Relaxed structures from a DFT study of Al(N(CH3)2)2 adsorbed on Al-terminated θ-CuAl2(001)

They can include metastable forms and reference structures, such as a clean host or a free molecule. Learned potentials proposed many of the starting structures, and made any amorphous part.

A slab (Al65C4Cu24H12N2), relaxed in rev-vdW-DF2 with the first 48 atoms held:
107
Lattice="12.0884 0 0 0 12.0884 0 0 0 25" pbc="T T F"
Al 3.979 0.957 6
Al 10.023 0.957 6
Al 0.957 2.065 6
Al 7.001 2.065 6
Al 5.088 3.979 6
Al 11.132 3.979 6
Al 2.065 5.088 6
Al 8.11 5.088 6
Al 3.979 7.001 6
Al 10.023 7.001 6
Al 0.957 8.11 6
Al 7.001 8.11 6
Al 5.088 10.023 6
Al 11.132 10.023 6
Al 2.065 11.132 6
Al 8.11 11.132 6
Cu 0 0 7.218
Cu 6.044 0 7.218
Cu 3.022 3.022 7.218
Cu 9.066 3.022 7.218
Cu 0 6.044 7.218
Cu 6.044 6.044 7.218
Cu 3.022 9.066 7.218
Cu 9.066 9.066 7.218
Al 2.065 0.957 8.435
Al 8.11 0.957 8.435
Al 5.088 2.065 8.435
Al 11.132 2.065 8.435
Al 0.957 3.979 8.435
Al 7.001 3.979 8.435
Al 3.979 5.088 8.435
Al 10.023 5.088 8.435
Al 2.065 7.001 8.435
Al 8.11 7.001 8.435
Al 5.088 8.11 8.435
Al 11.132 8.11 8.435
Al 0.957 10.023 8.435
Al 7.001 10.023 8.435
Al 3.979 11.132 8.435
Al 10.023 11.132 8.435
Cu 0 0 9.653
Cu 6.044 0 9.653
Cu 3.022 3.022 9.653
Cu 9.066 3.022 9.653
Cu 0 6.044 9.653
Cu 6.044 6.044 9.653
Cu 3.022 9.066 9.653
Cu 9.066 9.066 9.653
Al 3.951 0.928 10.771
Al 10.023 0.954 10.83
Al 0.931 2.099 10.793
Al 6.99 2.074 10.827
Al 5.093 3.973 10.806
Al 11.12 3.983 10.835
Al 2.08 5.127 10.788
Al 8.091 5.103 10.828
Al 9.993 6.993 10.821
Al 7.005 8.11 10.786
Al 5.116 9.987 10.807
Al 11.173 10 10.757
Al 8.146 11.14 10.796
Al 3.969 7.048 10.936
Al 1.001 8.09 10.853
Al 2.044 11.099 10.858
Cu 0.005 0.046 12.13
Cu 3.018 3.015 12.081
Cu 9.044 3.021 12.139
Cu 11.993 6.042 12.109
Cu 9.118 9.052 12.091
Cu 6.09 12.077 12.109
Cu 5.999 6.059 12.157
Cu 3.032 9.082 12.222
Al 3.891 5.088 13.035
Al 11.307 8.287 12.991
Al 7.027 9.957 13.023
Al 3.974 11.238 13.011
Al 8.219 0.856 13.081
Al 2.102 0.98 13.051
Al 5.08 2.046 13.098
Al 11.176 2.164 13.095
Al 6.923 3.923 13.103
Al 0.968 3.993 13.117
Al 9.857 5.178 13.094
Al 10.087 11.075 13.143
Al 8.032 7.082 13.177
Al 1.85 6.782 13.298
Al 5.213 8.111 13.364
Al 0.944 10.286 13.433
Al 2.773 8.667 14.653
N 4.535 8.265 15.345
N 1.577 9.993 15.428
H 5.142 10.303 15.523
H 2.967 11.601 15.624
H 4.105 6.206 15.66
H 0.079 8.516 15.777
C 4.677 7.017 16.131
C 5.22 9.354 16.077
H 5.739 6.716 16.182
H 6.292 9.127 16.206
C 2.128 11.149 16.17
C 0.493 9.412 16.259
H 1.354 11.925 16.306
H 11.766 10.145 16.395
H 4.766 9.489 17.076
H 4.305 7.158 17.162
H 2.476 10.835 17.171
H 0.881 9.132 17.254

A slab (Al65C4Cu24H12N2), relaxed in rev-vdW-DF2 with the first 48 atoms held:
107
Lattice="12.0884 0 0 0 12.0884 0 0 0 25" pbc="T T F"
Al 3.979 0.957 6
Al 10.023 0.957 6
Al 0.957 2.065 6
Al 7.001 2.065 6
Al 5.088 3.979 6
Al 11.132 3.979 6
Al 2.065 5.088 6
Al 8.11 5.088 6
Al 3.979 7.001 6
Al 10.023 7.001 6
Al 0.957 8.11 6
Al 7.001 8.11 6
Al 5.088 10.023 6
Al 11.132 10.023 6
Al 2.065 11.132 6
Al 8.11 11.132 6
Cu 0 0 7.218
Cu 6.044 0 7.218
Cu 3.022 3.022 7.218
Cu 9.066 3.022 7.218
Cu 0 6.044 7.218
Cu 6.044 6.044 7.218
Cu 3.022 9.066 7.218
Cu 9.066 9.066 7.218
Al 2.065 0.957 8.435
Al 8.11 0.957 8.435
Al 5.088 2.065 8.435
Al 11.132 2.065 8.435
Al 0.957 3.979 8.435
Al 7.001 3.979 8.435
Al 3.979 5.088 8.435
Al 10.023 5.088 8.435
Al 2.065 7.001 8.435
Al 8.11 7.001 8.435
Al 5.088 8.11 8.435
Al 11.132 8.11 8.435
Al 0.957 10.023 8.435
Al 7.001 10.023 8.435
Al 3.979 11.132 8.435
Al 10.023 11.132 8.435
Cu 0 0 9.653
Cu 6.044 0 9.653
Cu 3.022 3.022 9.653
Cu 9.066 3.022 9.653
Cu 0 6.044 9.653
Cu 6.044 6.044 9.653
Cu 3.022 9.066 9.653
Cu 9.066 9.066 9.653
Al 3.966 0.943 10.795
Al 7.02 2.046 10.806
Al 0.931 2.064 10.798
Al 5.104 3.961 10.805
Al 11.13 3.953 10.798
Al 8.124 5.1 10.796
Al 10.009 6.988 10.796
Al 0.939 8.126 10.805
Al 7.002 8.136 10.798
Al 5.113 10.024 10.799
Al 11.113 10.042 10.806
Al 2.078 11.146 10.796
Al 10.011 0.945 10.923
Al 2.068 5.09 10.856
Al 3.975 6.998 10.856
Al 8.12 11.142 10.923
Cu 12.083 0.017 12.132
Cu 2.974 3.035 12.128
Cu 9.084 3.017 12.132
Cu 0.013 5.996 12.128
Cu 6.031 6.092 12.127
Cu 3.07 9.054 12.128
Cu 9.048 9.07 12.132
Cu 6.048 12.069 12.132
Al 2.086 0.935 13.111
Al 5.028 2.114 13.079
Al 0.715 3.737 13.066
Al 6.948 4.035 13.077
Al 3.947 5.12 13.121
Al 10 5.109 13.11
Al 2.097 6.97 13.122
Al 8.133 6.977 13.11
Al 11.181 8.05 13.079
Al 5.328 8.35 13.067
Al 1.013 9.97 13.077
Al 3.954 11.156 13.11
Al 7.655 1.408 13.365
Al 10.474 10.678 13.364
Al 10.933 1.866 13.503
Al 7.198 10.219 13.503
Al 9.064 12.087 14.899
N 10.412 1.346 15.466
N 7.717 10.738 15.469
H 6.136 0.056 15.68
H 9 2.923 15.678
H 9.131 9.163 15.68
H 11.989 12.024 15.68
C 11.604 0.835 16.184
H 0.315 1.597 16.208
C 9.899 2.539 16.182
H 10.661 3.339 16.206
H 7.47 8.745 16.209
C 8.231 9.546 16.185
H 5.726 10.482 16.21
C 6.523 11.247 16.185
H 11.348 0.573 17.226
H 9.637 2.284 17.225
H 8.493 9.802 17.227
H 6.778 11.511 17.227

A slab (Al65C4Cu24H12N2), relaxed in rev-vdW-DF2 with the first 48 atoms held:
107
Lattice="12.0884 0 0 0 12.0884 0 0 0 25" pbc="T T F"
Al 3.979 0.957 6
Al 10.023 0.957 6
Al 0.957 2.065 6
Al 7.001 2.065 6
Al 5.088 3.979 6
Al 11.132 3.979 6
Al 2.065 5.088 6
Al 8.11 5.088 6
Al 3.979 7.001 6
Al 10.023 7.001 6
Al 0.957 8.11 6
Al 7.001 8.11 6
Al 5.088 10.023 6
Al 11.132 10.023 6
Al 2.065 11.132 6
Al 8.11 11.132 6
Cu 0 0 7.218
Cu 6.044 0 7.218
Cu 3.022 3.022 7.218
Cu 9.066 3.022 7.218
Cu 0 6.044 7.218
Cu 6.044 6.044 7.218
Cu 3.022 9.066 7.218
Cu 9.066 9.066 7.218
Al 2.065 0.957 8.435
Al 8.11 0.957 8.435
Al 5.088 2.065 8.435
Al 11.132 2.065 8.435
Al 0.957 3.979 8.435
Al 7.001 3.979 8.435
Al 3.979 5.088 8.435
Al 10.023 5.088 8.435
Al 2.065 7.001 8.435
Al 8.11 7.001 8.435
Al 5.088 8.11 8.435
Al 11.132 8.11 8.435
Al 0.957 10.023 8.435
Al 7.001 10.023 8.435
Al 3.979 11.132 8.435
Al 10.023 11.132 8.435
Cu 0 0 9.653
Cu 6.044 0 9.653
Cu 3.022 3.022 9.653
Cu 9.066 3.022 9.653
Cu 0 6.044 9.653
Cu 6.044 6.044 9.653
Cu 3.022 9.066 9.653
Cu 9.066 9.066 9.653
Al 3.968 0.948 10.826
Al 9.998 0.924 10.793
Al 0.929 2.095 10.772
Al 7.001 2.068 10.83
Al 5.123 3.97 10.796
Al 2.093 5.122 10.808
Al 8.15 5.111 10.757
Al 3.982 7 10.786
Al 6.97 8.118 10.82
Al 5.07 10.008 10.828
Al 11.147 9.983 10.787
Al 2.071 11.137 10.806
Al 8.099 11.127 10.835
Al 11.111 4.012 10.861
Al 10.066 7.02 10.854
Al 0.948 8.062 10.936
Cu 6.023 0.001 12.139
Cu 12.085 0.007 12.081
Cu 3.068 3.032 12.108
Cu 9.072 2.977 12.131
Cu 6.093 6.058 12.09
Cu 8.973 9.068 12.109
Cu 0.01 6.027 12.221
Cu 2.977 9.052 12.157
Al 11.17 2.044 13.049
Al 0.955 3.874 13.018
Al 4.004 5.152 13.024
Al 8.277 6.829 12.991
Al 0.867 10.021 13.035
Al 8.157 0.857 13.094
Al 2.058 0.977 13.099
Al 5.197 2.166 13.081
Al 7.064 4.036 13.144
Al 6.837 9.933 13.094
Al 10.037 11.116 13.118
Al 3.902 11.188 13.103
Al 5.012 8.03 13.175
Al 10.92 8.324 13.296
Al 10.001 4.833 13.43
Al 2.193 7 13.363
Al 11.845 6.436 14.652
N 1.514 6.847 15.346
N 10.637 5.12 15.428
H 2.129 4.811 15.526
H 12.007 3.497 15.621
H 1.086 8.908 15.655
H 9.152 6.61 15.777
C 2.202 5.761 16.079
C 1.658 8.098 16.128
C 11.173 3.956 16.168
H 3.274 5.993 16.208
H 2.721 8.396 16.176
H 10.39 3.188 16.299
C 9.556 5.71 16.257
H 8.735 4.984 16.39
H 1.75 5.626 17.078
H 11.523 4.263 17.17
H 1.287 7.96 17.159
H 9.944 5.983 17.255

A slab (Al65C4Cu24H12N2), relaxed in rev-vdW-DF2 with the first 48 atoms held:
107
Lattice="12.0884 0 0 0 12.0884 0 0 0 25" pbc="T T F"
Al 3.979 0.957 6
Al 10.023 0.957 6
Al 0.957 2.065 6
Al 7.001 2.065 6
Al 5.088 3.979 6
Al 11.132 3.979 6
Al 2.065 5.088 6
Al 8.11 5.088 6
Al 3.979 7.001 6
Al 10.023 7.001 6
Al 0.957 8.11 6
Al 7.001 8.11 6
Al 5.088 10.023 6
Al 11.132 10.023 6
Al 2.065 11.132 6
Al 8.11 11.132 6
Cu 0 0 7.218
Cu 6.044 0 7.218
Cu 3.022 3.022 7.218
Cu 9.066 3.022 7.218
Cu 0 6.044 7.218
Cu 6.044 6.044 7.218
Cu 3.022 9.066 7.218
Cu 9.066 9.066 7.218
Al 2.065 0.957 8.435
Al 8.11 0.957 8.435
Al 5.088 2.065 8.435
Al 11.132 2.065 8.435
Al 0.957 3.979 8.435
Al 7.001 3.979 8.435
Al 3.979 5.088 8.435
Al 10.023 5.088 8.435
Al 2.065 7.001 8.435
Al 8.11 7.001 8.435
Al 5.088 8.11 8.435
Al 11.132 8.11 8.435
Al 0.957 10.023 8.435
Al 7.001 10.023 8.435
Al 3.979 11.132 8.435
Al 10.023 11.132 8.435
Cu 0 0 9.653
Cu 6.044 0 9.653
Cu 3.022 3.022 9.653
Cu 9.066 3.022 9.653
Cu 0 6.044 9.653
Cu 6.044 6.044 9.653
Cu 3.022 9.066 9.653
Cu 9.066 9.066 9.653
Al 3.946 0.913 10.803
Al 10.018 0.931 10.804
Al 0.937 2.063 10.806
Al 7.004 2.061 10.847
Al 5.11 3.956 10.81
Al 11.146 3.961 10.794
Al 2.077 5.093 10.828
Al 8.154 5.12 10.803
Al 3.973 6.989 10.828
Al 10.067 7.042 10.845
Al 7.004 8.129 10.806
Al 5.105 10.008 10.795
Al 2.025 11.088 10.844
Al 8.135 11.136 10.804
Al 0.924 8.142 10.869
Al 11.133 10.022 10.94
Cu 6.056 0.009 12.12
Cu 3.019 3.006 12.117
Cu 9.055 3.01 12.119
Cu 0.021 6.032 12.117
Cu 6.059 6.048 12.117
Cu 3.033 9.044 12.118
Cu 12.066 12.057 12.149
Cu 9.1 9.088 12.15
Al 8.258 0.807 13.057
Al 2.108 0.938 13.084
Al 5.115 2.1 13.098
Al 11.129 2.067 13.104
Al 0.916 3.913 13.104
Al 6.966 3.951 13.097
Al 3.975 5.091 13.11
Al 10.014 5.05 13.101
Al 2.123 6.942 13.114
Al 8.127 6.958 13.084
Al 5.154 8.152 13.103
Al 7.001 10.026 13.105
Al 4.013 11.14 13.101
Al 10.831 7.717 13.423
Al 1.34 10.319 13.42
Al 10.114 11.044 13.446
Al 11.908 9.232 15.22
N 10.516 10.646 15.361
H 11.937 0.126 15.589
H 8.93 9.241 15.586
H 10.276 0.548 16.114
C 9.329 10.135 16.09
H 8.533 10.902 16.132
C 11.033 11.831 16.087
H 11.322 6.89 16.813
N 0.436 8.623 16.811
H 1.851 10.173 17.029
H 9.606 9.862 17.123
H 11.29 11.56 17.125
C 0.028 7.367 17.41
H 0.872 6.649 17.48
C 1.524 9.251 17.535
H 2.407 8.583 17.613
H 11.726 7.508 18.439
H 1.23 9.521 18.571
